Relaxed structures: R-3m PtCoO2(0001) on R-3m NaInS2(10-14)

17 cells of PtCoO2(0001) on 4 of NaInS2(10-14), with [41-50] along [1-210]; the film is strained by +3.4% and −0.3% in the plane and −0.4% along its normal. The learned potential PET-MAD placed the film on the substrate, for up to three pairs of terminations. DFT then relaxed up to 6 Å on each side of the interface, with the rest of the substrate held and the rest of the film rigid, and the same atoms of each slab alone.

The interface (34 Co, 28 In, 28 Na, 68 O, 34 Pt and 56 S atoms), relaxed in r2SCAN+rVV10:
248
Lattice="7.6152 0 0 0 15.8037 0 0 0 43.2" pbc="T T F"
S 1.908 6.941 7.192
S 5.716 6.941 7.192
S 1.908 14.843 7.192
S 5.716 14.843 7.192
Na 0.003 4.764 7.353
Na 3.811 4.764 7.353
Na 0.003 12.666 7.353
Na 3.811 12.666 7.353
S 1.902 2.556 7.491
S 5.71 2.556 7.491
S 1.902 10.458 7.491
S 5.71 10.458 7.491
In 0.003 0.693 7.628
In 3.81 0.693 7.628
In 0.003 8.595 7.628
In 3.81 8.595 7.628
In 1.904 2.686 10.141
In 5.712 2.686 10.141
Na 1.904 6.601 10.101
Na 5.712 6.601 10.101
In 1.904 10.588 10.141
In 5.712 10.588 10.141
Na 1.904 14.502 10.101
Na 5.712 14.502 10.101
S 0 0.837 10.164
S 3.808 0.837 10.164
S 0 4.488 10.232
S 3.808 4.488 10.232
S 0 8.739 10.164
S 3.808 8.739 10.164
S 0 12.389 10.232
S 3.808 12.389 10.232
S 1.904 2.686 12.8
S 5.711 2.686 12.8
S 1.904 10.588 12.8
S 5.711 10.588 12.8
Na 0 0.563 12.899
Na 3.808 0.563 12.899
In 0 4.514 12.899
In 3.808 4.514 12.899
Na 0 8.465 12.899
Na 3.808 8.465 12.899
In 0 12.416 12.899
In 3.808 12.416 12.899
S 1.904 6.342 12.998
S 5.711 6.342 12.998
S 1.904 14.243 12.998
S 5.711 14.243 12.998
S 0 4.521 15.54
S 3.808 4.521 15.54
S 0 12.422 15.54
S 3.808 12.422 15.54
Na 1.904 2.398 15.639
Na 5.711 2.398 15.639
In 1.904 6.348 15.639
In 5.711 6.348 15.639
Na 1.904 10.299 15.639
Na 5.711 10.299 15.639
In 1.904 14.25 15.639
In 5.711 14.25 15.639
S 0 0.275 15.737
S 3.808 0.275 15.737
S 0 8.176 15.737
S 3.808 8.176 15.737
S 1.904 6.355 18.28
S 5.711 6.355 18.28
S 1.904 14.257 18.28
S 5.711 14.257 18.28
In 0 0.281 18.378
In 3.808 0.281 18.378
Na 0 4.232 18.378
Na 3.808 4.232 18.378
In 0 8.183 18.378
In 3.808 8.183 18.378
Na 0 12.134 18.378
Na 3.808 12.134 18.378
S 1.904 2.109 18.477
S 5.711 2.109 18.477
S 1.904 10.011 18.477
S 5.711 10.011 18.477
S 7.586 0.248 20.992
S 3.813 0.294 21.002
S 0.096 8.13 21.018
S 3.754 8.098 20.984
In 1.853 2.073 21.112
In 5.724 2.101 21.087
Na 1.896 6.015 21.122
In 1.946 10.013 21.077
Na 5.693 13.9 21.096
Na 5.724 6.106 21.186
In 5.713 9.98 21.239
Na 1.955 14.031 21.177
S 7.571 3.952 21.328
S 3.725 11.92 21.324
S 0.145 11.954 21.288
S 3.807 3.915 21.421
Na 3.972 0.266 23.671
Na 3.725 7.752 23.662
Na 0.176 7.94 23.739
Na 7.471 15.714 23.74
S 1.641 1.943 23.834
In 0.032 11.934 23.779
In 0.023 3.999 23.941
S 2.11 9.967 23.876
In 3.857 11.863 23.94
S 5.59 13.774 23.89
In 3.662 3.743 23.954
S 5.89 2.002 24.221
S 1.864 5.877 24.239
S 5.758 5.913 24.233
S 2.108 14.322 24.547
S 5.678 9.488 24.571
Pt 5.827 0.799 26.232
Pt 1.249 1.741 26.187
Pt 6.418 3.36 26.228
Pt 1.53 4.627 26.233
Pt 4.406 5.514 26.22
Pt 1.949 7.218 26.219
Pt 2.245 9.999 26.208
Pt 5.07 10.989 26.213
Pt 2.787 12.813 26.195
Pt 5.581 13.803 26.21
Pt 3.707 2.853 26.308
Pt 6.843 6.346 26.27
Pt 4.648 8.322 26.293
Pt 7.193 9.193 26.284
Pt 0.12 11.93 26.278
Pt 0.672 14.665 26.286
Pt 3.192 15.501 26.284
O 1.067 1.693 28.248
O 5.955 0.734 28.274
O 6.44 3.559 28.276
O 1.499 4.466 28.275
O 4.178 5.421 28.271
O 6.915 6.366 28.296
O 1.953 7.315 28.281
O 4.603 8.188 28.325
O 7.361 9.136 28.319
O 2.374 10.062 28.268
O 5.06 11.033 28.292
O 0.146 11.928 28.34
O 2.842 12.806 28.288
O 5.526 13.786 28.268
O 0.541 14.718 28.31
O 3.311 15.669 28.311
O 3.738 2.611 28.363
Co 7.598 0.447 29.227
Co 5.369 2.303 29.248
Co 0.446 3.229 29.224
Co 3.133 4.157 29.247
Co 5.825 5.101 29.225
Co 0.9 6.031 29.234
Co 3.572 6.955 29.247
Co 6.271 7.888 29.247
Co 4.014 9.749 29.236
Co 1.778 11.601 29.25
Co 4.461 12.536 29.243
Co 2.222 14.393 29.235
Co 4.916 15.32 29.244
Co 2.679 1.377 29.257
Co 1.345 8.822 29.251
Co 6.708 10.682 29.255
Co 7.143 13.465 29.257
O 1.609 0.122 30.185
O 4.316 1.057 30.201
O 7.007 1.988 30.18
O 2.064 2.919 30.194
O 4.772 3.856 30.188
O 7.454 4.775 30.18
O 2.516 5.704 30.185
O 5.211 6.63 30.187
O 0.288 7.564 30.194
O 2.973 8.499 30.195
O 5.644 9.427 30.188
O 0.719 10.357 30.201
O 3.412 11.283 30.19
O 6.089 12.216 30.197
O 1.174 13.149 30.192
O 3.847 14.075 30.187
O 6.542 15.01 30.193
Pt 1.624 0.13 32.192
Pt 4.311 1.06 32.192
Pt 6.999 1.99 32.192
Pt 2.072 2.919 32.192
Pt 4.759 3.849 32.192
Pt 7.447 4.779 32.192
Pt 2.52 5.708 32.192
Pt 5.207 6.638 32.192
Pt 0.28 7.567 32.192
Pt 2.968 8.497 32.192
Pt 5.655 9.427 32.192
Pt 0.728 10.356 32.192
Pt 3.416 11.286 32.192
Pt 6.103 12.216 32.192
Pt 1.176 13.145 32.192
Pt 3.864 14.075 32.192
Pt 6.551 15.005 32.192
O 1.626 0.131 34.164
O 4.313 1.06 34.164
O 7.001 1.99 34.164
O 2.074 2.919 34.164
O 4.761 3.849 34.164
O 7.449 4.779 34.164
O 2.522 5.708 34.164
O 5.209 6.638 34.164
O 0.282 7.567 34.164
O 2.97 8.497 34.164
O 5.657 9.427 34.164
O 0.73 10.356 34.164
O 3.417 11.286 34.164
O 6.105 12.216 34.164
O 1.178 13.145 34.164
O 3.865 14.075 34.164
O 6.553 15.005 34.164
Co 5.942 0.738 35.145
Co 1.015 1.668 35.145
Co 3.703 2.597 35.145
Co 6.39 3.527 35.145
Co 1.463 4.456 35.145
Co 4.15 5.386 35.145
Co 6.838 6.316 35.145
Co 1.911 7.245 35.145
Co 4.598 8.175 35.145
Co 7.286 9.104 35.145
Co 2.359 10.034 35.145
Co 5.046 10.964 35.145
Co 0.119 11.893 35.145
Co 2.807 12.823 35.145
Co 5.494 13.753 35.145
Co 0.567 14.682 35.145
Co 3.255 15.612 35.145
O 7.578 0.421 35.999
O 2.65 1.35 35.999
O 5.338 2.28 35.999
O 0.41 3.209 35.999
O 3.098 4.139 35.999
O 5.786 5.069 35.999
O 0.858 5.998 35.999
O 3.546 6.928 35.999
O 6.234 7.858 35.999
O 1.306 8.787 35.999
O 3.994 9.717 35.999
O 6.682 10.647 35.999
O 1.754 11.576 35.999
O 4.442 12.506 35.999
O 7.13 13.435 35.999
O 2.202 14.365 35.999
O 4.89 15.295 35.999

The strained slab of R-3m PtCoO2(0001) alone (34 Co, 68 O and 34 Pt atoms), relaxed in r2SCAN+rVV10:
136
Lattice="7.6152 0 0 0 15.8037 0 0 0 23.04" pbc="T T F"
Pt 5.956 0.735 6.68
Pt 1.029 1.664 6.68
Pt 3.716 2.594 6.68
Pt 6.404 3.523 6.68
Pt 1.477 4.453 6.68
Pt 4.164 5.383 6.68
Pt 6.852 6.312 6.68
Pt 1.925 7.242 6.68
Pt 4.612 8.172 6.68
Pt 7.3 9.101 6.68
Pt 2.372 10.031 6.68
Pt 5.061 10.96 6.68
Pt 0.133 11.89 6.68
Pt 2.821 12.82 6.68
Pt 5.508 13.75 6.68
Pt 0.581 14.679 6.68
Pt 3.268 15.609 6.68
O 5.974 0.75 8.692
O 1.046 1.679 8.692
O 3.734 2.609 8.692
O 6.421 3.538 8.692
O 1.494 4.468 8.692
O 4.182 5.397 8.692
O 6.87 6.327 8.692
O 1.942 7.257 8.692
O 4.63 8.186 8.692
O 7.318 9.116 8.692
O 2.39 10.045 8.692
O 5.078 10.975 8.692
O 0.15 11.905 8.692
O 2.838 12.835 8.692
O 5.526 13.764 8.692
O 0.599 14.694 8.692
O 3.286 15.623 8.692
Co 7.604 0.43 9.64
Co 2.677 1.36 9.639
Co 5.364 2.289 9.64
Co 0.437 3.219 9.639
Co 3.125 4.149 9.64
Co 5.812 5.078 9.639
Co 0.885 6.008 9.639
Co 3.573 6.938 9.639
Co 6.26 7.867 9.639
Co 1.333 8.797 9.639
Co 4.021 9.727 9.639
Co 6.708 10.656 9.639
Co 1.781 11.586 9.639
Co 4.468 12.515 9.64
Co 7.156 13.445 9.639
Co 2.228 14.374 9.64
Co 4.917 15.304 9.639
O 1.62 0.111 10.593
O 4.307 1.04 10.593
O 6.995 1.97 10.593
O 2.067 2.899 10.593
O 4.756 3.829 10.593
O 7.443 4.758 10.593
O 2.516 5.688 10.593
O 5.203 6.618 10.593
O 0.276 7.547 10.593
O 2.964 8.477 10.593
O 5.651 9.406 10.593
O 0.724 10.336 10.593
O 3.411 11.265 10.593
O 6.099 12.196 10.593
O 1.171 13.125 10.593
O 3.86 14.055 10.593
O 6.547 14.984 10.593
Pt 1.622 0.112 12.594
Pt 4.31 1.041 12.594
Pt 6.998 1.971 12.594
Pt 2.07 2.901 12.594
Pt 4.758 3.83 12.594
Pt 7.446 4.76 12.594
Pt 2.518 5.689 12.594
Pt 5.206 6.619 12.594
Pt 0.279 7.549 12.594
Pt 2.966 8.478 12.594
Pt 5.654 9.408 12.594
Pt 0.727 10.338 12.594
Pt 3.414 11.267 12.594
Pt 6.102 12.197 12.594
Pt 1.175 13.126 12.594
Pt 3.862 14.056 12.594
Pt 6.55 14.986 12.594
O 1.624 0.112 14.566
O 4.312 1.041 14.566
O 7 1.971 14.566
O 2.072 2.901 14.566
O 4.76 3.83 14.566
O 7.448 4.76 14.566
O 2.52 5.69 14.566
O 5.208 6.619 14.566
O 0.28 7.549 14.566
O 2.968 8.478 14.566
O 5.656 9.408 14.566
O 0.728 10.338 14.566
O 3.416 11.267 14.566
O 6.104 12.197 14.566
O 1.176 13.127 14.566
O 3.864 14.056 14.566
O 6.552 14.986 14.566
Co 5.941 0.719 15.547
Co 1.014 1.649 15.547
Co 3.701 2.578 15.547
Co 6.389 3.508 15.547
Co 1.462 4.438 15.547
Co 4.149 5.367 15.547
Co 6.837 6.297 15.547
Co 1.909 7.227 15.547
Co 4.597 8.156 15.547
Co 7.285 9.086 15.547
Co 2.357 10.015 15.547
Co 5.045 10.945 15.547
Co 0.118 11.875 15.547
Co 2.805 12.804 15.547
Co 5.493 13.734 15.547
Co 0.566 14.664 15.547
Co 3.253 15.593 15.547
O 7.576 0.402 16.401
O 2.649 1.332 16.401
O 5.337 2.261 16.401
O 0.409 3.191 16.401
O 3.097 4.12 16.401
O 5.784 5.05 16.401
O 0.857 5.98 16.401
O 3.545 6.909 16.401
O 6.232 7.839 16.401
O 1.305 8.769 16.401
O 3.993 9.698 16.401
O 6.68 10.628 16.401
O 1.753 11.557 16.401
O 4.441 12.487 16.401
O 7.128 13.417 16.401
O 2.201 14.346 16.401
O 4.889 15.276 16.401
